Crystal record: Au5HBr4 (I4/mmm)

This crystal was derived from Cu5HBr4 (I4/mmm; itself a randomly generated crystal) by replacing Cu by Au.

We optimised the atoms and lattice with plane-wave PBE+D3(BJ) in VASP, keeping the symmetry. For comparison we relaxed it with the machine-learned potential PET-OMAD-S+D3(BJ).

Computing times, on virtual CPUs of a shared server
Method | k-points | One run
PBE+D3(BJ) (VASP) | 6×6×6 | 2.5 min on 2 CPUs
PET-OMAD-S+D3(BJ) | n/a | under 1 s on 1 CPU
One run is the wall time to compute the 10-atom cell from scratch, at fixed geometry with those k-points, plus any analysis of its bands, orbitals and charges, which differs between methods.

A machine-learned potential finds that this structure, once disturbed, distorts and gains at least 97 meV per atom. The formation energy's elemental references include the Br2 molecule.

The crystal is tetragonal (I4/mmm). Its primitive cell in extended XYZ format, in Å:
10
Lattice="0 0 -4.0917 5.7099 -5.7099 -2.0458 -5.7099 -5.7099 2.0458" pbc="T T T"
H 0 0 -2.046
Au 0 -2.033 -2.046
Au 0 -9.387 -2.046
Au -3.677 -5.71 0
Au 3.677 -5.71 -4.092
Au 0 0 0
Br 2.138 -5.71 -2.046
Br 0 -7.848 0
Br -2.138 -5.71 -2.046
Br 0 -3.572 0

Property | Method and value
Formation energy (eV/atom) | PBE+D3(BJ) gives 0.028, PET-OMAD-S+D3(BJ) gives 0.070
Volume per atom (Å³) | PBE+D3(BJ) gives 26.68, PET-OMAD-S+D3(BJ) gives 24.64
Highest TO phonon at Γ (cm⁻¹) | PET-OMAD-S+D3(BJ) gives 226

It has no band gap in PBE+D3(BJ).

At 0 K, PET-OMAD-S+D3(BJ) finds it unstable against strain. In PBE+D3(BJ) it is unstable against its elements.